Relaxed structures from a DFT study of the Frank partial of vacancy type in InAs (F-43m)

They can include metastable forms and reference structures, such as a clean host or a free molecule. Learned potentials proposed many of the starting structures, and made any amorphous part.

A clean dipole's atoms and cell (154 As and 154 In atoms), relaxed in r2SCAN:
308
Lattice="23.8645 -22.5275 -2.4144 21.2948 22.5275 1.8753 0 0 8.6403" pbc="T T T"
As 35.745 -7.975 -0.458
In 38.15 -6.787 -0.482
As 38.179 -4.103 -0.507
In 33.243 -3.62 -0.516
In 40.663 -3.106 -0.516
As 33.358 -12.01 -0.364
In 30.849 -7.731 -0.364
In 20.919 -1.271 -0.352
In 25.8 -15.079 -0.268
As 25.85 -12.44 -0.281
In 28.347 -11.485 -0.316
As 20.774 -9.019 -0.258
As 28.404 -8.838 -0.325
In 23.297 -8.219 -0.289
As 23.299 -5.608 -0.305
As 30.936 -5.068 -0.33
In 18.36 -4.672 -0.274
In 25.788 -4.75 -0.316
As 25.647 -2.157 -0.286
As 20.677 -19.412 -0.22
In 23.225 -18.586 -0.237
As 23.273 -15.947 -0.238
In 18.161 -14.984 -0.195
As 18.182 -12.324 -0.185
In 20.746 -11.639 -0.238
In 15.745 -7.763 -0.161
In 28.056 -1.223 -0.235
As 27.902 1.363 -0.163
In 13.213 -10.906 -0.105
As 13.149 -8.223 -0.064
As 15.769 -5.137 -0.146
In 8.231 -6.766 -0.03
As 8.234 -4.077 0.01
In 10.789 -3.292 0.049
As 3.121 -0.414 0.049
In 8.124 0.462 0.111
As 10.587 -0.501 0.246
In 30.445 1.827 0.203
As 14.779 -1.465 1.441
In 34.491 0.347 1.511
As 34.508 -4.456 1.649
As 36.991 -0.516 1.57
As 44.47 -0.41 1.639
In 41.957 0.455 1.624
In 34.459 -7.168 1.7
In 36.904 -3.233 1.652
In 17.394 -1.176 1.661
As 17.331 1.382 1.71
As 34.304 3.191 1.724
In 36.841 4.08 1.688
As 36.907 6.792 1.715
As 29.63 -12.3 1.84
In 32.068 -11.193 1.793
As 32.132 -8.515 1.79
In 27.094 -8.083 1.839
As 27.119 -5.459 1.839
In 29.581 -4.439 1.844
As 22.044 -2.154 1.828
In 32.039 8.289 1.77
As 31.962 10.976 1.797
As 24.519 -19.429 1.92
In 27.05 -18.56 1.903
As 27.086 -15.912 1.89
In 21.986 -15.106 1.925
In 29.585 -14.961 1.857
As 22.03 -12.474 1.918
In 24.558 -11.632 1.882
As 24.596 -9.005 1.868
In 19.535 -8.148 1.907
As 19.563 -5.548 1.886
In 22.069 -4.757 1.862
As 29.437 -1.835 1.917
In 24.483 -1.284 1.875
As 24.329 1.314 1.916
In 19.733 2.243 1.862
As 19.431 4.811 1.934
As 26.819 4.784 1.944
In 21.904 5.685 1.938
As 29.425 7.921 1.904
As 21.868 8.286 1.931
In 16.744 8.795 1.947
In 24.383 9.101 1.919
As 16.803 11.448 1.944
As 24.394 11.713 1.903
In 19.284 12.445 1.924
In 26.955 12.414 1.879
As 19.332 15.088 1.913
As 26.961 15.055 1.877
In 21.851 15.98 1.899
As 21.893 18.619 1.895
In 24.437 19.457 1.893
As 19.434 -15.883 1.959
As 14.408 -11.962 2.043
In 16.972 -11.354 1.991
As 16.957 -8.714 2
In 14.505 -4.109 1.961
In 26.742 2.2 1.983
In 14.256 4.96 1.967
In 29.385 5.308 1.994
As 14.322 7.634 1.967
In 11.826 11.857 1.98
As 9.418 -7.812 2.121
In 11.964 -7.148 2.116
As 11.969 3.488 2.09
In 6.988 4.05 2.14
As 7.005 6.725 2.113
In 9.452 7.817 2.07
As 11.909 -4.425 2.2
As 4.429 -3.944 2.177
In 6.979 -3.126 2.184
In 4.407 0.451 2.217
As 4.478 3.115 2.16
As 6.91 -0.442 2.288
In 11.826 0.746 2.303
In 31.206 0.079 2.397
As 14.009 -0.247 3.345
As 33.379 -0.885 3.646
In 38.194 0.469 3.744
In 38.15 -6.784 3.838
As 38.18 -4.101 3.814
In 33.242 -3.623 3.805
In 40.664 -3.105 3.805
As 40.693 -0.435 3.78
In 15.783 1.712 3.759
As 38.134 3.157 3.837
In 40.681 3.992 3.818
As 35.744 -7.968 3.861
As 18.416 -2.099 3.873
In 33.238 4.465 3.916
As 33.219 7.192 3.915
In 35.75 7.886 3.883
As 25.851 -12.439 4.039
As 33.351 -11.988 3.952
In 28.349 -11.485 4.004
As 28.404 -8.839 3.996
In 23.299 -8.222 4.031
In 30.851 -7.736 3.958
As 23.307 -5.611 4.018
As 30.936 -5.072 3.991
In 25.793 -4.752 4.004
In 18.317 -4.67 4.03
As 25.661 -2.159 4.028
In 20.865 -1.271 3.976
As 20.814 1.326 4.032
As 28.188 11.481 4.036
In 30.772 12.032 3.968
In 25.689 15.937 4.042
As 20.678 -19.411 4.1
In 23.227 -18.585 4.083
As 23.274 -15.946 4.082
In 25.802 -15.079 4.053
In 18.162 -14.993 4.127
As 18.188 -12.337 4.139
In 20.749 -11.64 4.083
As 20.777 -9.021 4.066
In 15.726 -7.686 4.144
In 28.065 -1.221 4.083
As 27.897 1.365 4.147
In 23.227 2.214 4.087
As 15.609 4.316 4.096
As 23.128 4.818 4.098
In 18.047 5.415 4.094
In 25.613 5.647 4.103
As 18.057 8.049 4.101
As 25.629 8.246 4.079
In 13.042 8.385 4.142
In 28.198 8.852 4.066
In 20.541 9.019 4.091
As 13.108 11.068 4.139
As 20.579 11.649 4.083
In 15.517 12.244 4.107
In 23.099 12.519 4.065
As 15.565 14.911 4.092
As 23.139 15.15 4.058
In 18.045 15.913 4.074
As 18.08 18.565 4.059
In 20.6 19.465 4.054
In 13.22 -10.904 4.215
As 15.706 -5.038 4.158
As 30.609 4.385 4.155
As 10.733 6.993 4.239
As 13.148 -8.221 4.26
In 8.243 -6.752 4.293
As 8.273 -4.059 4.33
In 0.596 0.447 4.342
As 8.254 3.167 4.309
In 10.703 4.267 4.287
In 10.828 -3.211 4.397
As 3.108 -0.417 4.363
As 10.699 -0.43 4.521
In 8.195 0.461 4.463
In 30.441 1.826 4.517
In 34.49 0.347 5.832
As 36.99 -0.516 5.89
In 41.96 0.457 5.946
As 17.23 1.337 5.934
In 34.459 -7.169 6.023
As 34.508 -4.457 5.97
In 36.904 -3.233 5.973
As 14.677 -1.493 6.005
In 17.263 -1.236 6.027
As 44.474 -0.409 5.963
As 34.302 3.19 6.045
In 36.84 4.079 6.008
As 36.905 6.791 6.035
In 32.07 -11.197 6.122
As 32.133 -8.518 6.114
As 22.054 -2.157 6.125
In 32.042 8.292 6.089
As 31.967 10.979 6.117
As 24.521 -19.429 6.242
In 27.052 -18.561 6.227
As 27.088 -15.912 6.212
In 21.986 -15.106 6.245
In 29.587 -14.96 6.18
As 22.031 -12.475 6.24
As 29.631 -12.3 6.162
In 24.558 -11.631 6.202
As 24.597 -9.005 6.189
In 19.532 -8.141 6.225
In 27.094 -8.082 6.159
As 19.549 -5.541 6.187
As 27.12 -5.458 6.162
In 22.06 -4.759 6.174
In 29.581 -4.437 6.165
As 29.434 -1.833 6.241
In 24.493 -1.289 6.183
As 24.355 1.309 6.246
In 19.63 2.22 6.163
As 29.429 7.924 6.225
As 21.863 8.276 6.249
In 24.378 9.098 6.238
As 24.395 11.712 6.223
In 19.283 12.444 6.244
In 26.957 12.418 6.199
As 19.33 15.087 6.233
As 26.97 15.061 6.197
In 21.848 15.979 6.219
As 21.888 18.617 6.215
In 24.43 19.454 6.211
As 19.435 -15.885 6.282
In 16.97 -11.343 6.296
As 16.95 -8.699 6.289
In 26.764 2.202 6.308
As 19.413 4.797 6.255
As 26.825 4.786 6.265
In 14.283 4.926 6.284
In 29.389 5.311 6.314
In 21.89 5.672 6.256
As 14.331 7.609 6.289
In 16.746 8.788 6.265
As 16.803 11.442 6.264
In 11.825 11.867 6.299
As 14.409 -11.96 6.365
As 9.413 -7.819 6.442
In 11.956 -7.144 6.435
In 14.56 -4.074 6.405
As 12.032 3.37 6.438
As 7 6.729 6.431
In 9.435 7.849 6.381
As 11.937 -4.437 6.514
As 4.424 -3.947 6.493
In 6.973 -3.137 6.489
In 4.391 0.451 6.525
As 4.468 3.115 6.479
In 6.974 4.053 6.461
As 6.885 -0.454 6.58
In 31.2 0.085 6.718
In 11.796 0.595 6.788
As 33.375 -0.882 7.966
As 14.206 -0.24 7.985
As 40.691 -0.436 8.099
In 38.193 0.469 8.063
In 40.681 3.991 8.14
As 18.481 -2.107 8.163
In 15.999 1.766 8.159
As 38.134 3.157 8.157
In 33.239 4.466 8.237
As 33.22 7.194 8.235
In 35.751 7.887 8.204
As 20.79 1.326 8.317
In 30.769 12.028 8.287
In 23.205 2.216 8.386
As 15.62 4.342 8.44
As 23.126 4.82 8.415
In 18.057 5.434 8.421
In 25.611 5.645 8.421
As 18.062 8.063 8.425
As 25.626 8.244 8.397
In 13.042 8.389 8.449
In 28.195 8.849 8.385
In 20.547 9.023 8.41
As 28.185 11.478 8.356
As 20.58 11.652 8.403
In 15.518 12.244 8.425
In 23.1 12.52 8.385
As 15.566 14.911 8.412
As 23.138 15.15 8.377
In 18.045 15.913 8.394
In 25.688 15.935 8.359
As 18.081 18.565 8.38
In 20.601 19.466 8.376
As 30.61 4.386 8.476
As 10.724 7.012 8.529
As 13.107 11.071 8.454
As 8.252 3.167 8.616
In 10.695 4.297 8.558
In 0.605 0.446 8.665

A clean dipole's atoms and cell (154 As and 154 In atoms), relaxed in r2SCAN:
308
Lattice="22.9858 -22.8397 -2.0003 21.7414 22.8397 2.0596 0 0 8.6403" pbc="T T T"
In 28.393 -11.861 0.042
In 30.866 -8.153 0.016
As 35.721 -7.98 -0.024
In 38.09 -6.689 0.029
In 33.044 -3.975 -0.014
As 38.137 -3.981 0.021
In 11.055 -3.813 0.016
In 3.609 -3.161 0.035
In 40.676 -3.038 0.04
In 28.333 -1.432 -0.004
As 3.806 -0.496 0.044
As 40.806 -0.363 0.04
As 20.639 -19.689 0.122
In 23.194 -18.885 0.111
As 23.297 -16.236 0.101
In 25.828 -15.4 0.074
In 18.321 -15.115 0.117
As 25.887 -12.753 0.076
As 18.35 -12.466 0.123
In 20.889 -11.764 0.106
In 13.405 -11.132 0.123
As 28.428 -9.215 0.053
As 20.905 -9.131 0.118
In 23.419 -8.356 0.088
In 8.46 -7.076 0.072
As 23.403 -5.726 0.097
As 30.871 -5.535 0.062
In 25.891 -4.916 0.065
As 8.499 -4.412 0.051
As 25.881 -2.294 0.074
In 21.068 -1.252 0.133
As 13.399 -8.483 0.157
In 15.959 -7.881 0.181
In 18.525 -4.644 0.161
As 18.576 -2.037 0.22
As 15.973 -5.249 0.269
In 13.658 -0.59 0.44
As 13.015 3.857 1.788
In 10.286 7.928 1.919
In 7.901 3.899 2.03
In 15.162 5.484 1.989
As 7.926 6.616 2.024
As 15.118 8.103 2.004
As 10.395 10.623 1.985
As 17.597 11.815 2.047
In 12.629 12.163 1.996
In 34.43 -7.237 2.131
As 34.491 -4.511 2.13
As 5.35 3.023 2.086
As 20.094 4.879 2.112
In 22.571 5.704 2.133
As 22.558 8.334 2.105
In 25.068 9.115 2.128
In 17.557 9.169 2.058
As 32.581 11.125 2.144
As 25.09 11.748 2.108
In 27.631 12.445 2.127
In 20.097 12.729 2.075
As 27.655 15.093 2.111
As 20.159 15.376 2.062
In 22.689 16.218 2.085
As 22.794 18.867 2.072
As 27.106 -16.268 2.226
In 29.623 -15.357 2.183
As 29.684 -12.678 2.196
In 24.62 -11.898 2.24
In 32.089 -11.478 2.151
As 24.638 -9.261 2.248
As 32.202 -8.807 2.171
In 27.137 -8.422 2.216
As 9.645 -8.068 2.24
As 27.091 -5.801 2.225
In 29.532 -4.874 2.229
As 4.868 -4.079 2.195
In 7.439 -3.316 2.22
In 36.851 -3.085 2.179
As 29.544 -2.278 2.171
In 24.735 -1.367 2.243
As 7.785 -0.617 2.221
As 36.949 -0.321 2.194
In 5.223 0.347 2.173
In 42.147 0.49 2.191
As 32.358 0.712 2.23
As 24.854 1.251 2.198
As 17.482 1.463 2.237
In 27.347 2.054 2.188
In 19.973 2.261 2.211
As 34.901 3.791 2.193
In 37.454 4.374 2.193
As 27.443 4.66 2.161
In 29.997 5.252 2.215
As 37.521 7.039 2.169
As 30.022 7.884 2.16
In 32.584 8.478 2.151
As 24.477 -19.765 2.267
In 19.371 -18.789 2.283
As 19.5 -16.119 2.276
In 22.04 -15.349 2.263
As 22.099 -12.702 2.266
As 14.608 -12.139 2.268
In 17.157 -11.494 2.289
As 17.162 -8.857 2.325
In 19.708 -8.203 2.287
In 12.184 -7.394 2.274
As 19.721 -5.582 2.306
In 22.222 -4.807 2.266
As 12.169 -4.708 2.301
As 22.259 -2.183 2.272
In 17.279 -1.117 2.336
In 14.756 -4.241 2.42
As 14.679 -1.611 2.66
In 34.855 1.231 2.978
In 31.931 -1.695 3.097
In 11.538 4.431 4.016
As 11.584 7.184 4.067
As 9.201 3.006 4.203
In 4.048 3.913 4.242
As 16.491 4.873 4.168
As 18.853 8.4 4.226
In 13.798 8.749 4.155
As 13.913 11.424 4.159
As 21.364 11.881 4.241
In 16.312 12.622 4.202
As 16.382 15.298 4.192
As 23.943 15.332 4.249
In 18.887 16.241 4.215
As 18.968 18.899 4.2
In 21.519 19.753 4.223
As 21.67 22.412 4.207
In 30.865 -8.156 4.334
As 35.724 -7.983 4.295
In 38.093 -6.693 4.349
In 33.041 -3.977 4.308
As 38.145 -3.987 4.338
In 3.604 -3.163 4.341
In 28.325 -1.435 4.328
As 3.791 -0.498 4.29
In 1.275 0.419 4.29
As 38.571 3.239 4.343
As 23.756 4.789 4.3
In 33.786 4.88 4.341
In 26.252 5.572 4.316
In 18.92 5.787 4.264
As 33.768 7.514 4.323
In 36.343 8.052 4.33
As 26.279 8.195 4.291
In 28.827 8.85 4.313
In 21.347 9.249 4.259
As 28.839 11.49 4.292
In 31.397 12.115 4.306
In 23.884 12.689 4.263
In 26.488 16.097 4.269
As 20.643 -19.691 4.441
In 23.199 -18.889 4.431
As 23.3 -16.239 4.42
In 25.834 -15.409 4.394
In 18.322 -15.113 4.437
As 25.889 -12.76 4.395
In 28.394 -11.865 4.361
In 20.889 -11.764 4.43
In 13.405 -11.132 4.411
As 28.428 -9.218 4.371
As 20.905 -9.131 4.447
As 13.397 -8.482 4.398
In 23.419 -8.356 4.414
In 8.468 -7.063 4.398
As 23.402 -5.728 4.427
As 30.869 -5.538 4.381
In 25.89 -4.92 4.389
As 8.525 -4.395 4.4
In 40.691 -3.056 4.363
As 25.877 -2.299 4.41
In 21.052 -1.251 4.409
As 40.865 -0.385 4.368
In 38.349 0.493 4.359
As 28.513 1.155 4.358
As 21.17 1.367 4.374
In 31.083 1.66 4.385
In 23.665 2.165 4.357
In 16.265 2.295 4.404
As 31.211 4.287 4.361
As 18.35 -12.465 4.45
In 15.956 -7.881 4.483
As 15.971 -5.248 4.541
In 18.525 -4.648 4.461
As 18.555 -2.039 4.45
In 9.002 0.255 4.502
As 13.648 2.021 4.511
In 11.084 -3.8 4.591
In 13.747 -0.553 5.011
As 11.186 -1.215 5.439
In 34.871 1.218 5.81
As 13.03 3.86 6.091
In 10.284 7.93 6.248
In 15.165 5.495 6.307
As 7.915 6.631 6.344
As 15.118 8.112 6.325
As 10.393 10.625 6.307
In 12.63 12.161 6.316
In 34.431 -7.243 6.449
As 34.492 -4.518 6.448
As 5.325 3.041 6.405
In 7.887 3.922 6.357
As 20.1 4.891 6.434
As 22.562 8.339 6.424
In 25.072 9.12 6.444
In 17.559 9.171 6.379
As 17.597 11.817 6.367
As 25.094 11.753 6.426
In 27.636 12.451 6.447
In 20.096 12.732 6.395
As 27.664 15.1 6.435
As 20.155 15.38 6.381
In 22.686 16.218 6.402
As 22.789 18.867 6.386
In 29.622 -15.357 6.514
As 29.682 -12.678 6.519
In 32.087 -11.476 6.473
As 32.199 -8.806 6.492
In 27.142 -8.421 6.536
As 27.097 -5.8 6.545
In 29.536 -4.87 6.548
As 4.818 -4.101 6.513
In 7.366 -3.326 6.534
In 36.853 -3.097 6.492
As 29.563 -2.274 6.488
As 7.472 -0.618 6.517
As 36.966 -0.334 6.533
In 5.025 0.383 6.479
In 42.172 0.486 6.536
As 24.847 1.248 6.523
In 27.342 2.05 6.525
In 19.982 2.277 6.535
As 34.903 3.805 6.499
In 37.457 4.378 6.49
As 27.441 4.657 6.48
In 29.996 5.248 6.496
In 22.578 5.709 6.455
As 37.522 7.042 6.493
As 30.022 7.881 6.476
In 32.584 8.476 6.492
As 32.581 11.122 6.473
As 24.478 -19.766 6.594
In 19.382 -18.782 6.601
As 27.105 -16.268 6.556
As 19.503 -16.114 6.595
In 22.043 -15.348 6.581
As 22.104 -12.702 6.585
As 14.588 -12.119 6.589
In 24.624 -11.898 6.558
In 17.143 -11.489 6.61
As 24.644 -9.262 6.567
As 17.145 -8.847 6.644
In 19.693 -8.194 6.607
As 9.649 -8.081 6.559
In 12.232 -7.584 6.596
As 19.7 -5.57 6.627
As 12.29 -4.962 6.629
In 22.206 -4.799 6.586
As 22.209 -2.173 6.585
In 24.697 -1.369 6.562
As 32.361 0.733 6.56
As 17.504 1.461 6.564
In 14.821 -4.301 6.738
In 17.487 -1.13 6.664
As 14.962 -1.693 7.008
In 31.963 -1.694 7.394
As 11.182 -1.205 7.954
In 11.547 4.409 8.32
As 11.593 7.174 8.386
As 9.198 2.998 8.498
As 16.48 4.859 8.485
As 18.849 8.393 8.547
In 13.796 8.752 8.478
As 13.914 11.426 8.48
In 16.314 12.625 8.523
As 16.385 15.302 8.515
In 18.891 16.245 8.54
As 18.977 18.904 8.532
In 21.532 19.761 8.546
As 21.71 22.42 8.537
In 8.953 0.238 8.566
In 4.048 3.912 8.572
As 23.761 4.789 8.621
In 26.257 5.574 8.636
In 18.909 5.777 8.587
As 33.775 7.459 8.645
As 26.272 8.195 8.611
In 28.821 8.835 8.633
In 21.343 9.242 8.579
As 28.827 11.475 8.612
As 21.358 11.874 8.559
In 31.377 12.111 8.625
In 23.879 12.678 8.582
As 23.928 15.32 8.567
In 26.47 16.08 8.588
In 1.289 0.418 8.653
In 38.287 0.587 8.685
As 28.554 1.156 8.677
As 21.172 1.365 8.696
In 31.129 1.711 8.705
In 23.661 2.167 8.679
In 16.238 2.278 8.716
As 38.57 3.29 8.663
As 31.176 4.322 8.683
In 33.757 4.801 8.665
In 36.335 8.061 8.65
As 13.608 2.031 8.821

A clean dipole's atoms and cell (156 As and 156 In atoms), relaxed in r2SCAN:
312
Lattice="23.854 -22.8117 -2.3925 21.3256 22.8117 1.8714 0 0 8.6403" pbc="T T T"
As 37.288 -7.905 -0.466
As 39.758 -4.096 -0.509
In 34.774 -3.598 -0.521
In 32.357 -7.69 -0.368
In 27.369 -15.265 -0.275
As 27.417 -12.605 -0.29
In 22.335 -11.852 -0.256
In 29.887 -11.563 -0.322
As 22.361 -9.214 -0.271
As 29.949 -8.901 -0.326
In 24.861 -8.343 -0.294
As 24.846 -5.716 -0.296
As 17.386 -5.591 -0.283
As 32.453 -5.03 -0.326
In 19.898 -4.813 -0.293
In 27.316 -4.799 -0.308
As 19.929 -2.199 -0.349
As 27.129 -2.199 -0.255
In 22.368 -1.317 -0.301
As 22.268 -19.716 -0.228
In 24.808 -18.843 -0.237
As 24.855 -16.189 -0.248
As 17.2 -16.088 -0.184
In 19.755 -15.325 -0.218
As 19.807 -12.673 -0.223
In 14.802 -11.356 -0.165
As 14.775 -8.709 -0.178
In 17.366 -8.196 -0.241
In 29.524 -1.22 -0.207
In 12.383 -4.074 -0.069
As 29.363 1.367 -0.145
In 9.745 -7.117 -0.029
As 9.749 -4.415 0.04
In 4.738 -3.126 0.017
In 2.168 0.446 0.035
As 4.67 -0.448 0.098
In 31.916 1.805 0.206
In 9.628 0.57 0.312
As 12.057 -0.254 1.518
In 36.04 0.339 1.493
As 36.051 -4.419 1.644
In 38.471 -3.232 1.648
As 38.549 -0.522 1.562
In 43.563 0.431 1.636
In 35.992 -7.12 1.695
As 16.361 -2.14 1.698
In 13.88 1.73 1.686
As 35.88 3.166 1.714
In 38.437 4.026 1.672
As 31.178 -12.378 1.831
In 33.552 -11.112 1.776
As 33.646 -8.444 1.785
In 28.633 -8.145 1.835
As 28.648 -5.511 1.848
In 31.086 -4.422 1.849
In 18.799 -1.292 1.814
As 18.692 1.314 1.829
In 33.602 8.226 1.756
As 33.549 10.908 1.78
As 26.107 -19.699 1.923
In 20.969 -18.85 1.934
As 21.033 -16.197 1.939
As 28.657 -16.113 1.884
In 23.566 -15.341 1.912
As 23.615 -12.695 1.902
In 26.124 -11.785 1.872
In 18.582 -11.733 1.939
As 18.596 -9.106 1.917
As 26.159 -9.142 1.863
In 21.118 -8.328 1.89
As 21.114 -5.703 1.869
In 23.602 -4.85 1.864
In 16.203 -4.706 1.897
As 23.517 -2.227 1.869
As 30.906 -1.825 1.946
In 25.95 -1.322 1.905
In 21.105 2.23 1.88
As 20.974 4.849 1.926
In 15.914 5.429 1.939
In 23.445 5.723 1.933
As 30.977 7.895 1.898
As 15.91 8.066 1.946
As 23.426 8.348 1.921
In 18.373 9.097 1.929
In 25.938 9.154 1.913
As 18.401 11.742 1.923
As 25.949 11.779 1.893
In 13.365 12.227 1.947
In 28.512 12.434 1.867
In 20.901 12.678 1.908
As 28.5 15.087 1.866
As 20.942 15.324 1.896
In 15.868 16.038 1.909
In 23.469 16.195 1.886
As 23.516 18.845 1.886
In 18.407 19.683 1.881
In 16.026 -15.021 1.98
As 16.015 -12.359 1.993
In 13.568 -7.762 2.012
As 13.602 -5.135 2.021
As 25.803 1.288 1.955
In 28.213 2.197 2.012
As 13.488 4.301 1.967
As 28.346 4.783 1.95
In 30.92 5.279 1.995
In 10.898 8.291 1.981
As 10.991 10.96 2
As 10.958 -8.18 2.111
As 6.057 3.15 2.136
In 8.52 4.248 2.082
As 8.554 6.952 2.057
As 6.009 -4.042 2.181
In 8.582 -3.288 2.214
As 0.9 -0.433 2.197
In 5.929 0.449 2.271
As 8.402 -0.507 2.41
In 32.702 0.073 2.408
As 12.645 -1.477 3.613
As 34.908 -0.866 3.623
In 39.777 0.437 3.737
As 39.757 -4.096 3.81
In 34.774 -3.597 3.799
In 15.266 -1.211 3.835
As 42.282 -0.458 3.785
As 39.742 3.122 3.822
As 37.288 -7.905 3.856
In 32.358 -7.689 3.95
As 15.22 1.348 3.876
In 34.793 4.423 3.909
As 34.8 7.141 3.9
In 27.367 -15.265 4.043
As 27.417 -12.605 4.028
In 29.885 -11.559 3.988
As 22.36 -9.215 4.048
As 29.949 -8.898 3.99
In 24.861 -8.344 4.025
As 24.845 -5.717 4.021
As 32.453 -5.028 3.994
In 19.906 -4.811 4.034
In 27.316 -4.8 4.013
As 19.921 -2.196 3.994
In 22.36 -1.313 4.031
As 22.245 1.31 4.048
In 17.619 2.231 4.014
As 29.735 11.468 4.024
In 32.331 11.954 3.953
As 24.744 15.33 4.046
In 27.299 16.094 4.03
As 19.699 18.822 4.042
In 22.23 19.716 4.048
As 22.267 -19.716 4.091
In 24.806 -18.842 4.079
As 24.853 -16.189 4.07
As 17.2 -16.086 4.133
In 19.755 -15.324 4.102
As 19.806 -12.672 4.096
In 22.334 -11.852 4.064
In 17.37 -8.203 4.082
As 17.4 -5.598 4.057
In 12.329 -4.111 4.13
As 27.132 -2.2 4.062
In 29.527 -1.221 4.11
In 24.666 2.214 4.105
As 17.292 4.803 4.092
As 24.657 4.833 4.096
In 12.112 4.895 4.135
In 19.749 5.729 4.09
In 27.143 5.661 4.106
As 12.186 7.563 4.138
As 19.691 8.344 4.089
As 27.169 8.267 4.074
In 14.586 8.787 4.109
In 29.745 8.834 4.059
In 22.186 9.225 4.082
As 14.657 11.451 4.107
As 22.19 11.855 4.069
In 17.106 12.543 4.085
In 24.715 12.688 4.054
As 17.156 15.206 4.069
In 19.656 16.167 4.057
In 14.804 -11.367 4.169
As 14.782 -8.723 4.173
As 29.37 1.366 4.177
As 32.156 4.358 4.155
In 7.273 7.747 4.239
In 9.752 -7.121 4.292
As 9.804 3.447 4.253
In 4.78 4.026 4.301
As 9.723 -4.405 4.365
In 4.742 -3.116 4.352
As 4.694 -0.437 4.446
In 2.183 0.446 4.367
In 9.668 0.715 4.472
In 31.922 1.805 4.531
As 11.864 -0.26 5.512
In 36.041 0.339 5.813
As 38.55 -0.521 5.884
In 13.668 1.677 5.926
In 35.992 -7.117 6.015
As 36.052 -4.417 5.964
In 38.472 -3.231 5.969
As 16.294 -2.13 6.047
In 43.554 0.432 5.952
As 35.88 3.166 6.035
In 38.438 4.027 5.991
As 31.171 -12.356 6.148
In 33.551 -11.103 6.095
As 33.645 -8.437 6.104
In 18.745 -1.293 6.141
In 33.601 8.225 6.076
As 33.548 10.906 6.098
As 26.097 -19.699 6.241
As 28.651 -16.109 6.202
In 23.568 -15.341 6.233
In 31.109 -15.033 6.157
As 23.616 -12.694 6.222
In 26.126 -11.786 6.192
As 18.598 -9.109 6.241
As 26.159 -9.142 6.183
In 21.121 -8.33 6.21
In 28.635 -8.15 6.157
As 21.122 -5.707 6.192
As 28.648 -5.515 6.169
In 23.608 -4.852 6.185
In 16.161 -4.702 6.2
In 31.086 -4.424 6.169
As 23.53 -2.229 6.185
In 25.96 -1.319 6.223
As 18.714 1.314 6.183
In 21.126 2.228 6.219
As 20.976 4.848 6.248
As 30.977 7.894 6.218
As 23.429 8.349 6.242
In 18.367 9.093 6.25
In 25.94 9.156 6.234
As 18.4 11.739 6.244
As 25.952 11.782 6.213
In 28.515 12.438 6.189
In 20.9 12.677 6.23
As 28.505 15.094 6.185
As 20.942 15.325 6.217
In 15.868 16.038 6.229
In 23.469 16.197 6.209
As 23.52 18.848 6.209
In 18.406 19.682 6.2
In 20.971 -18.849 6.254
As 21.034 -16.197 6.259
In 16.028 -15.03 6.302
As 16.021 -12.372 6.317
In 18.585 -11.735 6.26
In 13.549 -7.686 6.318
As 13.54 -5.036 6.326
As 30.902 -1.826 6.268
As 25.798 1.29 6.268
In 28.209 2.198 6.327
As 13.477 4.276 6.264
As 28.345 4.783 6.269
In 30.92 5.278 6.314
In 15.905 5.411 6.253
In 23.446 5.725 6.256
As 15.906 8.053 6.263
In 10.898 8.287 6.314
As 10.992 10.957 6.325
In 13.365 12.227 6.27
As 10.956 -8.177 6.435
In 8.527 4.218 6.449
As 8.563 6.933 6.408
As 6.046 -4.026 6.501
As 0.888 -0.436 6.512
As 6.059 3.149 6.47
In 8.621 -3.211 6.56
In 5.997 0.446 6.621
As 8.511 -0.439 6.683
In 32.702 0.068 6.73
As 34.909 -0.867 7.943
As 42.285 -0.457 8.109
In 39.779 0.438 8.059
As 15.12 1.304 8.101
As 39.743 3.123 8.142
As 12.547 -1.497 8.177
In 15.138 -1.269 8.204
In 34.791 4.421 8.229
As 34.799 7.139 8.22
In 17.518 2.208 8.315
As 29.74 11.471 8.344
In 32.338 11.955 8.273
As 22.268 1.305 8.377
In 24.684 2.216 8.43
As 17.274 4.79 8.412
As 24.662 4.834 8.417
In 19.736 5.716 8.408
In 27.146 5.663 8.426
As 19.686 8.335 8.408
As 27.172 8.269 8.395
In 14.589 8.78 8.427
In 29.748 8.837 8.379
In 22.181 9.222 8.401
As 14.657 11.446 8.426
As 22.191 11.854 8.388
In 17.104 12.542 8.404
In 24.716 12.692 8.374
As 17.154 15.205 8.389
As 24.753 15.335 8.366
In 27.311 16.108 8.352
In 19.654 16.165 8.376
As 19.694 18.82 8.362
In 22.224 19.713 8.366
As 32.154 4.357 8.475
In 12.142 4.862 8.452
As 12.195 7.54 8.46
As 9.868 3.33 8.6
In 4.766 4.03 8.621

The stacking fault alone (6 As and 6 In atoms), relaxed in r2SCAN:
12
Lattice="3.7414 0 2.1601 -1.2471 21.1898 2.1601 0 0 4.3201" pbc="T T T"
In 1.87 7.507 2.16
In -0.624 14.563 2.16
As -0.624 17.208 2.16
In 0.623 0.445 4.32
As 0.623 3.099 4.32
In 3.118 3.98 4.32
As 3.118 6.625 4.32
In 0.623 11.035 4.32
As 0.623 13.681 4.32
As 1.87 10.153 6.48
In 1.87 18.095 6.48
As 1.87 20.748 6.48
